Relaxed surfaces of GdInO3 (P63cm)

Miller indices refer to the conventional cell with roughly a = 6.3 Å, c = 12.3 Å. A slab's termination, or an adsorbate's site, needn't be the most stable one. Unless it was free, the lattice is the bulk crystal's, which may come from another functional.

A (0001) slab (6 Gd, 6 In and 18 O atoms, net moment 13 μB), relaxed in r2SCAN with the first 12 atoms held:
30
Lattice="6.3579 0 0 -3.1789 5.5061 0 0 0 25.9446" pbc="T T F"
Gd 0 0 10.835
Gd 3.179 1.835 11.283
Gd 0 3.671 11.283
O 4.409 0 12.082
O 0.974 1.687 12.082
O -2.205 3.819 12.082
O 3.179 1.835 13.862
O 0 3.671 13.862
In 4.238 0 14.178
In 1.06 1.836 14.178
In -2.119 3.67 14.178
O 0 0 14.539
O 3.179 1.835 7.479
O 0 3.671 7.479
O 0 0 7.86
In 2.175 0 7.953
In -1.088 1.884 7.953
In 2.091 3.622 7.953
O 2.251 0 10.022
O -1.125 1.949 10.022
O 2.054 3.557 10.022
O 4.062 0 16.221
O 1.148 1.988 16.221
O -2.031 3.518 16.221
Gd 0 0 17.166
Gd 3.179 1.835 17.472
Gd 0 3.671 17.472
O 2.048 0 18.173
O -1.024 1.774 18.173
O 2.155 3.732 18.173

A (10-12) slab (18 Gd, 18 In and 54 O atoms, net moment 42 μB), relaxed in r2SCAN with the first 36 atoms held:
90
Lattice="6.3579 0 0 0 16.5424 0 0 0 27.7422" pbc="T T F"
O 4.153 0.733 11.799
O 4.327 6.294 11.835
O 5.384 9.004 11.799
O 5.21 14.565 11.835
In 1.059 3.42 11.935
In 2.12 11.691 11.935
O 3.179 3.689 12.175
O 0 11.96 12.175
Gd 0 7.087 12.747
Gd 3.179 15.358 12.747
O 0 1.962 13.094
O 3.179 10.234 13.094
In 4.239 2.198 13.305
O 0.883 4.971 13.318
In 5.298 10.469 13.305
O 2.296 13.242 13.318
O 2.205 7.585 13.389
O 0.974 15.856 13.389
Gd 3.179 5.531 13.818
Gd 0 13.802 13.818
O 3.179 0.741 14.464
O 0 9.012 14.464
O 5.127 6.462 14.648
O 4.409 14.733 14.648
In 1.06 0.977 14.673
In 2.119 9.248 14.673
O 4.327 3.647 14.802
O 5.21 11.918 14.802
Gd 0 4.644 15.486
Gd 3.179 12.915 15.486
O 1.148 2.629 15.943
O 2.205 5.338 15.908
O 2.031 10.9 15.943
O 0.974 13.61 15.908
In 5.299 8.026 16.043
In 4.238 16.297 16.043
O 5.889 5.002 7.948
O 3.648 13.273 7.948
O 0.192 7.703 8.123
O 2.987 15.974 8.123
In 4.671 6.826 8.165
In 4.866 15.098 8.165
Gd 6.087 2.777 8.792
Gd 3.449 11.048 8.792
O 5.461 0.407 9.041
O 3.104 5.716 8.979
O 4.076 8.679 9.041
O 0.075 13.987 8.979
In 1.044 6.005 9.115
In 2.135 14.276 9.115
O 4.097 2.929 9.409
O 5.439 11.2 9.409
Gd 3.162 0.941 9.817
Gd 0.017 9.213 9.817
O 1.141 1.925 10.363
O 0.012 4.444 10.427
O 2.038 10.196 10.363
O 3.167 12.715 10.427
In 4.169 4.671 10.555
In 5.367 12.942 10.555
O 1.165 7.347 10.737
O 2.014 15.618 10.737
Gd 0.014 0.03 11.401
Gd 3.165 8.301 11.401
O 6.341 0.021 16.191
O 3.196 8.293 16.191
Gd 3.188 3.509 17.086
O 0.05 6.62 17.129
Gd 6.349 11.78 17.086
O 3.129 14.891 17.129
In 2.182 6.774 17.436
In 0.997 15.045 17.436
O 4.157 1.259 17.555
O 5.511 3.937 17.63
O 5.38 9.53 17.555
O 4.026 12.208 17.63
Gd 0.126 1.888 17.809
Gd 3.053 10.159 17.809
O 3.33 5.386 18.399
O 6.206 13.657 18.399
O 1.982 2.644 18.739
O 1.197 10.915 18.739
O 1.042 0.053 18.783
In 5.312 5.689 18.779
O 2.137 8.324 18.783
In 4.224 13.96 18.779
Gd 2.953 0.71 19.388
Gd 0.226 8.981 19.388
O 5.811 7.085 20.067
O 3.726 15.356 20.067

A (10-14) slab (24 Gd, 24 In and 72 O atoms, net moment 56 μB), relaxed in r2SCAN with the first 42 atoms held:
120
Lattice="6.3579 0 0 0 25.2478 0 0 0 25.8411" pbc="T T F"
O 3.179 9.107 11.279
O 3.179 21.731 11.279
O 5.384 5.163 11.449
O 0.974 17.787 11.449
O 0.883 0.855 11.573
In 5.298 9.262 11.555
O 5.474 13.479 11.573
In 1.06 21.886 11.555
Gd 0 3.043 11.722
Gd 0 15.666 11.722
Gd 3.179 1.222 12.228
Gd 3.179 13.846 12.228
O 2.205 3.304 12.491
In 2.12 7.66 12.452
O 2.031 11.745 12.545
O 4.153 15.928 12.491
In 4.238 20.284 12.452
O 4.327 24.369 12.545
O 0 7.836 12.767
O 0 20.46 12.767
O 3.179 5.905 13.074
O 3.179 18.528 13.074
O 5.127 1.832 13.316
O 5.21 10.41 13.293
O 1.23 14.456 13.316
O 1.148 23.034 13.293
In 5.298 6.058 13.35
In 1.06 18.682 13.35
Gd 0 12.464 13.516
Gd 0 25.088 13.516
O 0 4.304 13.972
O 0 16.927 13.972
O 2.205 0.36 14.141
O 4.153 12.984 14.141
In 2.119 4.459 14.247
In 4.239 17.083 14.247
O 2.296 8.676 14.265
O 4.062 21.3 14.265
Gd 3.179 10.863 14.414
Gd 3.179 23.487 14.414
Gd 0 9.043 14.92
Gd 0 21.667 14.92
O 3.098 2.174 7.454
O 3.26 14.798 7.454
O 1.045 7.352 8.016
O 5.215 11.19 8.049
O 5.313 19.976 8.016
O 1.143 23.814 8.049
In 1.375 2.667 8.244
In 4.983 15.291 8.244
Gd 0.11 9.476 8.255
Gd 6.248 22.1 8.255
O 6.311 1.263 8.618
O 0.047 13.887 8.618
O 2.144 9.874 8.814
O 4.214 22.498 8.814
In 4.302 1.463 8.911
In 2.056 14.087 8.911
O 4.067 5.736 8.996
O 2.291 18.36 8.996
Gd 2.983 7.736 9.063
Gd 3.375 20.36 9.063
Gd 6.232 6.123 9.451
Gd 0.126 18.747 9.451
O 1.075 3.987 9.713
O 5.305 8.206 9.726
In 5.288 12.334 9.696
O 5.283 16.611 9.713
O 1.053 20.83 9.726
In 1.07 24.957 9.696
O 3.212 0.056 10.061
O 3.146 12.68 10.061
O 4.305 2.627 10.624
O 0.057 10.722 10.564
In 2.165 10.856 10.626
O 2.053 15.251 10.624
O 6.3 23.346 10.564
In 4.193 23.48 10.626
O 1.869 6.63 10.67
O 4.489 19.254 10.67
Gd 3.222 4.713 10.778
Gd 3.136 17.337 10.778
In 5.331 2.872 15.133
In 1.027 15.496 15.133
O 5.121 7 15.193
O 0.958 11.117 15.244
O 1.237 19.624 15.193
O 5.399 23.741 15.244
O 3.228 3.061 15.33
O 3.13 15.685 15.33
O 6.327 1.11 15.84
O 0.03 13.734 15.84
In 2.113 1.378 16.08
O 1.963 5.494 16.093
In 4.245 14.002 16.08
O 4.395 18.118 16.093
Gd 3.011 7.57 16.248
O 4.334 9.61 16.181
Gd 3.347 20.194 16.248
O 2.024 22.233 16.181
O 5.402 4.031 16.845
O 0.918 8.112 16.774
O 3.2 12.164 16.767
O 0.955 16.655 16.845
O 5.44 20.736 16.774
O 3.158 24.788 16.767
In 1.14 12.326 16.926
In 5.217 24.95 16.926
Gd 6.132 6.178 16.958
Gd 0.226 18.802 16.958
Gd 3.311 4.22 17.463
Gd 3.047 16.844 17.463
In 4.698 10.977 17.577
In 1.66 23.601 17.577
O 4.107 6.394 17.823
O 2.251 19.018 17.823
O 2.422 2.297 17.852
O 3.936 14.921 17.852
O 6.313 11.663 18.438
O 0.044 24.287 18.438

A (10-14) slab (24 Gd, 24 In and 72 O atoms, net moment 56 μB), relaxed in r2SCAN with the first 44 atoms held:
120
Lattice="6.3579 0 0 0 25.2478 0 0 0 25.6932" pbc="T T F"
Gd 0 3.043 10.824
Gd 0 15.666 10.824
Gd 3.179 1.222 11.331
Gd 3.179 13.846 11.331
O 2.205 3.304 11.594
In 2.12 7.66 11.555
O 2.031 11.745 11.648
O 4.153 15.928 11.594
In 4.238 20.284 11.555
O 4.327 24.369 11.648
O 0 7.836 11.87
O 0 20.46 11.87
O 3.179 5.905 12.177
O 3.179 18.528 12.177
O 5.127 1.832 12.419
O 5.21 10.41 12.396
O 1.23 14.456 12.419
O 1.148 23.034 12.396
In 5.298 6.058 12.453
In 1.06 18.682 12.453
Gd 0 12.464 12.619
Gd 0 25.088 12.619
O 0 4.304 13.074
O 0 16.927 13.074
O 2.205 0.36 13.244
O 4.153 12.984 13.244
In 2.119 4.459 13.349
In 4.239 17.083 13.349
O 2.296 8.676 13.368
O 4.062 21.3 13.368
Gd 3.179 10.863 13.516
Gd 3.179 23.487 13.516
Gd 0 9.043 14.023
Gd 0 21.667 14.023
In 5.299 2.857 14.247
In 1.059 15.481 14.247
O 5.21 6.942 14.34
O 0.974 11.125 14.286
O 1.148 19.566 14.34
O 5.384 23.749 14.286
O 3.179 3.033 14.562
O 3.179 15.657 14.562
O 0 1.101 14.869
O 0 13.725 14.869
O 6.307 0.582 7.407
O 0.051 13.206 7.407
O 2.684 9.905 7.943
O 3.674 22.529 7.943
O 4.097 5.697 8.051
O 2.261 18.321 8.051
In 4.636 1.199 8.209
In 1.722 13.823 8.209
Gd 3.347 7.896 8.337
Gd 3.011 20.52 8.337
Gd 6.18 5.889 8.782
Gd 0.178 18.513 8.782
In 5.263 12.407 8.897
In 1.095 25.031 8.897
O 5.406 7.999 9.01
O 0.952 20.623 9.01
O 3.169 0.014 9.083
O 1.023 3.997 9.052
O 3.189 12.638 9.083
O 5.335 16.621 9.052
O 4.313 2.566 9.624
O 6.355 10.838 9.638
O 2.045 15.189 9.624
O 0.002 23.462 9.638
O 1.911 6.718 9.66
In 2.12 10.762 9.687
O 4.447 19.342 9.66
In 4.238 23.386 9.687
Gd 3.041 4.654 9.752
Gd 3.317 17.278 9.752
O 3.232 9.099 10.539
O 3.125 21.723 10.539
O 5.295 5.107 10.611
In 5.358 9.279 10.62
O 1.063 17.731 10.611
In 1 21.903 10.62
O 0.898 0.88 10.663
O 5.46 13.504 10.663
In 2.126 1.271 15.139
O 1.951 5.583 15.088
In 4.232 13.894 15.139
O 4.407 18.207 15.088
Gd 3.221 7.519 15.213
O 4.38 9.547 15.189
Gd 3.137 20.143 15.213
O 1.978 22.171 15.189
O 3.233 12.105 15.77
O 3.125 24.729 15.77
O 5.38 3.85 16.111
O 0.994 8.142 16.12
In 1.112 12.421 16.109
O 0.978 16.474 16.111
O 5.363 20.766 16.12
In 5.246 25.045 16.109
Gd 6.242 5.988 16.285
Gd 0.115 18.612 16.285
Gd 3.005 4.364 16.671
Gd 3.353 16.988 16.671
O 1.966 2.263 16.938
O 4.119 6.322 16.879
In 4.318 10.717 16.89
O 4.392 14.887 16.938
O 2.238 18.946 16.879
In 2.04 23.341 16.89
O 6.302 10.99 17.322
O 0.056 23.614 17.322
In 1.302 9.505 17.55
In 5.056 22.129 17.55
O 5.185 1.107 17.626
O 1.173 13.731 17.626
Gd 0.103 2.791 17.765
O 1.106 4.852 17.764
Gd 6.255 15.415 17.765
O 5.252 17.476 17.764
O 3.09 9.88 18.266
O 3.268 22.504 18.266

A (11-24) slab (30 Gd, 30 In and 90 O atoms, net moment 70 μB), relaxed in r2SCAN with the first 63 atoms held:
150
Lattice="11.0121 0 0 0 17.7221 0 0 0 28.1523" pbc="T T F"
O 0 15.275 11.605
O 1.687 17.615 12.119
O 9.325 17.615 12.119
In 1.836 11.674 12.205
In 5.506 11.672 12.206
In 9.176 11.674 12.205
O 5.506 17.431 12.297
O 3.671 1.832 12.717
O 7.341 1.832 12.717
O 3.671 10.693 12.717
O 7.341 10.693 12.717
O 0 5.146 12.836
Gd 5.506 6.303 12.759
O 0 8.055 12.797
Gd 5.506 15.164 12.759
O 3.518 4.957 13.02
O 7.494 4.957 13.02
O 3.819 7.871 12.976
O 7.194 7.871 12.976
Gd 1.835 6.615 13.081
Gd 9.177 6.615 13.081
Gd 1.835 15.476 13.081
Gd 9.177 15.476 13.081
O 0 2.303 13.202
O 0 11.164 13.202
O 1.988 13.184 13.635
O 9.024 13.184 13.635
In 1.836 1.291 13.682
In 5.506 1.292 13.681
In 9.176 1.291 13.682
O 5.506 12.994 13.819
O 3.819 15.334 14.333
O 7.194 15.334 14.333
In 0 9.392 14.421
In 3.67 9.393 14.42
In 7.342 9.393 14.42
O 0 15.15 14.511
O 1.835 8.412 14.931
O 9.177 8.412 14.931
O 1.835 17.273 14.931
O 9.177 17.273 14.931
Gd 0 4.022 14.974
O 5.506 5.774 15.012
Gd 0 12.883 14.974
O 5.506 2.865 15.05
O 1.988 2.676 15.234
O 9.024 2.676 15.234
O 1.687 5.59 15.19
O 9.325 5.59 15.19
Gd 3.671 4.334 15.295
Gd 7.341 4.334 15.295
Gd 3.671 13.196 15.295
Gd 7.341 13.196 15.295
O 5.506 0.022 15.417
O 5.506 8.883 15.417
O 3.518 10.903 15.85
O 7.494 10.903 15.85
In 0 16.734 15.895
In 3.67 16.732 15.896
In 7.342 16.732 15.896
O 0 10.713 16.034
O 1.687 13.053 16.547
O 9.325 13.053 16.547
O 0.662 3.126 7.014
O 10.35 3.126 7.014
O 3.671 5.318 8.49
O 7.342 5.318 8.49
O 0 9.849 8.539
Gd 5.506 10.953 8.489
O 3.812 12.605 8.5
O 7.2 12.605 8.5
O 0 12.715 8.455
O 3.598 9.769 8.668
O 7.415 9.769 8.668
Gd 1.812 11.131 8.733
Gd 9.2 11.131 8.733
Gd 1.936 2.209 8.852
Gd 9.076 2.209 8.852
O 0 6.457 8.961
In 5.506 5.779 9.233
O 1.909 0.098 9.318
O 9.103 0.098 9.318
In 1.923 5.872 9.304
In 9.09 5.872 9.304
O 0 2.006 10.022
O 3.778 2.08 9.967
O 7.234 2.08 9.967
In 3.682 13.887 10.001
In 7.33 13.887 10.001
In 0 13.846 10.097
O 1.803 4.031 10.441
O 9.209 4.031 10.441
Gd 0 8.543 10.4
O 5.506 7.428 10.523
Gd 0 17.494 10.491
O 5.506 10.391 10.609
O 1.863 13.009 10.608
O 9.149 13.009 10.608
O 2.034 7.293 10.788
O 8.978 7.293 10.788
Gd 3.678 8.92 10.793
Gd 7.334 8.92 10.793
O 1.677 10.173 10.768
O 9.335 10.173 10.768
Gd 3.548 0.107 10.956
Gd 7.464 0.107 10.956
O 5.506 4.565 11.02
O 5.506 13.456 11.051
O 3.548 15.492 11.268
O 7.464 15.492 11.268
In 3.693 3.592 11.433
In 7.319 3.592 11.433
In 0 3.608 11.473
In 1.858 7.075 16.657
In 9.154 7.075 16.657
In 5.506 7.1 16.837
O 5.506 12.813 16.808
Gd 5.506 10.463 16.992
O 0 0.701 17.101
Gd 5.506 1.688 17.068
O 3.69 14.999 17.148
O 7.322 14.999 17.148
O 0 3.508 17.174
O 3.661 6.106 17.203
O 7.351 6.106 17.203
O 3.507 0.472 17.339
O 7.505 0.472 17.339
O 3.901 3.248 17.316
O 7.111 3.248 17.316
Gd 1.837 2.079 17.442
Gd 9.175 2.079 17.442
O 0 6.584 17.515
Gd 1.686 10.772 17.455
Gd 9.326 10.772 17.455
O 0 15.409 17.585
O 1.828 8.687 17.987
O 9.184 8.687 17.987
O 5.506 8.724 18.108
In 5.506 14.412 18.14
In 1.811 14.472 18.078
In 9.202 14.472 18.078
In 3.718 4.679 18.833
In 7.294 4.679 18.833
O 0 10.77 18.82
In 0 4.815 18.943
O 1.887 3.847 19.139
O 9.125 3.847 19.139
Gd 0 8.236 19.233
O 5.506 4.963 19.691
O 0 6.409 20.225

A (11-23) slab (30 Gd, 30 In and 90 O atoms, net moment 70 μB), relaxed in r2SCAN with the first 78 atoms held:
150
Lattice="11.0121 0 0 5.5061 15.5992 0 0 0 30.2978" pbc="T T F"
O 11.012 9.548 12.234
O 11.012 12.683 12.194
O 9.024 14.744 12.336
O 13 14.744 12.336
Gd 5.506 7.809 12.446
O 3.819 9.392 12.437
O 7.194 9.392 12.437
O 5.506 14.583 12.545
O 1.687 1.373 12.721
O 9.325 1.373 12.721
O 11.012 6.675 12.686
Gd 9.177 8.164 12.719
Gd 12.847 8.164 12.719
O 5.506 1.216 12.924
O 3.518 6.513 12.895
O 7.494 6.513 12.895
O 3.671 3.377 13.038
O 7.341 3.377 13.038
O 11.012 3.912 13.452
In 7.342 11.103 13.65
In 11.012 11.102 13.652
In 14.682 11.103 13.65
Gd 11.012 14.637 13.703
Gd 7.341 14.991 13.977
Gd 14.683 14.991 13.977
In 1.836 2.979 14.071
In 5.506 2.98 14.069
In 9.176 2.979 14.071
O 9.177 10.205 14.296
O 12.847 10.205 14.296
O 5.506 10.74 14.71
O 5.506 7.605 14.75
O 7.494 12.801 14.852
O 14.53 12.801 14.852
Gd 11.012 5.865 14.961
O 9.325 7.448 14.953
O 12.7 7.448 14.953
O 11.012 12.639 15.061
O 5.506 4.731 15.201
Gd 3.671 6.22 15.235
Gd 7.341 6.22 15.235
O 9.325 15.028 15.237
O 12.7 15.028 15.237
O 1.988 4.57 15.41
O 9.024 4.57 15.41
O 5.506 14.872 15.44
O 1.835 1.433 15.554
O 9.177 1.433 15.554
O 5.506 1.969 15.968
In 5.506 9.158 16.167
In 9.176 9.159 16.166
In 12.848 9.159 16.166
Gd 5.506 12.693 16.219
Gd 9.177 13.048 16.493
Gd 12.847 13.048 16.493
In 3.67 1.035 16.586
In 7.342 1.035 16.586
In 11.012 1.036 16.585
O 3.671 8.261 16.812
O 7.341 8.261 16.812
O 11.012 8.796 17.226
O 11.012 5.661 17.266
O 9.024 10.857 17.367
O 13 10.857 17.367
Gd 5.506 3.922 17.477
O 3.819 5.505 17.468
O 7.194 5.505 17.468
O 5.506 10.696 17.576
O 11.012 2.788 17.717
Gd 1.835 4.277 17.751
Gd 9.177 4.277 17.751
O 7.194 13.085 17.753
O 14.831 13.085 17.753
O 3.518 2.626 17.926
O 7.494 2.626 17.926
O 11.012 12.928 17.955
O 9.177 15.089 18.07
O 12.847 15.089 18.07
O 8.335 5.564 7.906
O 11.529 4.938 8.355
O 3.587 6.49 8.477
O 10.954 8.012 8.561
O 7.137 8.197 8.569
Gd 9.36 4.024 8.805
In 9.019 7.218 8.845
In 12.602 6.773 8.995
In 5.435 7.101 8.991
Gd 1.879 3.403 9.211
O 1.933 1.229 9.908
O 9.202 11.424 9.928
O 5.482 11.537 9.851
O 12.686 11.501 9.919
Gd 10.992 9.812 9.977
O 9.11 0.431 10.133
Gd 7.253 9.954 10.1
O 7.697 3.279 10.203
O 3.819 3.285 10.283
O 5.265 8.732 10.331
Gd 3.599 10.181 10.331
O 10.957 3.156 10.43
O 12.976 8.558 10.391
O 9.265 5.607 10.544
O 9.069 8.631 10.487
O 12.885 5.328 10.678
O 5.625 5.921 10.861
Gd 10.989 1.01 11.051
In 12.863 13.074 11.149
In 5.478 12.999 11.226
In 9.132 12.959 11.213
Gd 7.605 1.391 11.342
In 7.431 4.936 11.447
Gd 3.523 1.446 11.494
In 3.793 4.988 11.463
In 11.004 4.961 11.534
O 14.641 12.188 11.892
O 7.309 12.305 11.983
O 5.506 15.578 18.394
Gd 11.012 10.588 18.533
In 3.651 7.166 18.7
In 7.361 7.166 18.7
In 11.012 7.228 18.85
Gd 7.192 10.897 18.945
Gd 14.833 10.898 18.946
In 7.339 14.74 18.997
In 14.686 14.741 18.997
In 11.012 14.793 19.02
O 9.173 6.269 19.408
O 12.851 6.269 19.407
O 5.506 6.764 19.649
Gd 11.012 1.889 19.85
O 5.506 3.601 19.771
O 3.691 8.929 19.818
O 7.322 8.929 19.818
O 1.613 3.407 19.948
O 9.399 3.407 19.949
O 11.012 9.02 19.887
O 5.506 0.785 20.243
Gd 3.661 2.341 20.201
Gd 7.351 2.341 20.201
O 1.978 0.613 20.347
O 9.034 0.613 20.347
O 5.506 11.153 20.304
Gd 5.506 8.661 21.114
In 9.231 5.094 21.205
In 12.793 5.094 21.205
In 5.506 5.247 21.302
O 3.62 4.308 21.6
O 7.392 4.309 21.6
O 11.012 5.43 22.054
O 5.506 6.996 22.36

A (10-12) slab (18 Gd, 18 In and 54 O atoms, net moment 40 μB), relaxed in r2SCAN with the first 36 atoms held:
90
Lattice="6.3579 0 0 0 16.5424 0 0 0 27.8596" pbc="T T F"
O 1.23 1.856 11.799
In 4.239 4.642 11.824
O 1.949 10.127 11.799
In 5.298 12.914 11.824
O 1.148 7.313 11.952
O 2.031 15.584 11.952
Gd 0 0.038 12.636
Gd 3.179 8.309 12.636
O 4.153 0.733 13.058
O 4.327 6.294 13.094
O 5.384 9.004 13.058
O 5.21 14.565 13.094
In 1.059 3.42 13.194
In 2.12 11.691 13.194
O 3.179 3.689 13.434
O 0 11.96 13.434
Gd 0 7.087 14.006
Gd 3.179 15.358 14.006
O 0 1.962 14.353
O 3.179 10.234 14.353
In 4.239 2.198 14.564
O 0.883 4.971 14.577
O 2.205 7.585 14.648
In 5.298 10.469 14.564
O 2.296 13.242 14.577
O 0.974 15.856 14.648
Gd 3.179 5.531 15.077
Gd 0 13.802 15.077
O 3.179 0.741 15.723
O 0 9.012 15.723
In 1.06 0.977 15.932
O 5.127 6.462 15.908
In 2.119 9.248 15.932
O 4.409 14.733 15.908
O 4.327 3.647 16.061
O 5.21 11.918 16.061
O 3.759 5.658 7.673
O 5.778 13.929 7.673
Gd 2.956 3.866 8.634
Gd 0.223 12.137 8.634
O 2.067 1.863 9.046
O 0.912 4.361 9.032
O 1.112 10.134 9.046
O 2.267 12.632 9.032
In 4.209 6.988 9.103
In 5.328 15.259 9.103
O 6.188 7.304 9.488
O 3.349 15.575 9.488
Gd 0.119 2.501 9.999
Gd 3.06 10.773 9.999
O 5.605 0.38 10.324
O 3.932 8.651 10.324
O 4.218 3.03 10.378
O 3.103 5.606 10.361
In 0.973 5.894 10.443
O 5.319 11.301 10.378
O 0.075 13.877 10.361
In 2.206 14.165 10.443
Gd 3.193 0.895 10.804
Gd 6.344 9.166 10.804
O 6.338 4.398 11.685
O 3.199 12.669 11.685
Gd 0.055 4.659 16.735
Gd 3.123 12.931 16.735
O 2.166 5.359 17.162
O 1.013 13.63 17.162
O 1.205 2.581 17.33
In 5.327 8.03 17.29
O 1.974 10.852 17.33
In 4.21 16.302 17.29
O 3.2 8.238 17.434
O 6.337 16.509 17.434
Gd 3.276 3.428 18.036
Gd 6.261 11.699 18.036
O 4.125 1.41 18.55
O 6.331 6.594 18.529
O 5.412 9.681 18.55
O 3.206 14.866 18.529
O 5.539 3.861 18.842
In 2.132 6.778 18.796
O 3.998 12.132 18.842
In 1.047 15.049 18.796
Gd 6.259 1.661 19.047
Gd 3.278 9.932 19.047
O 3.172 5.151 19.678
O 0.007 13.422 19.678
In 5.147 5.574 19.927
In 4.39 13.845 19.927
O 0.705 0.005 20.113
O 2.474 8.276 20.113
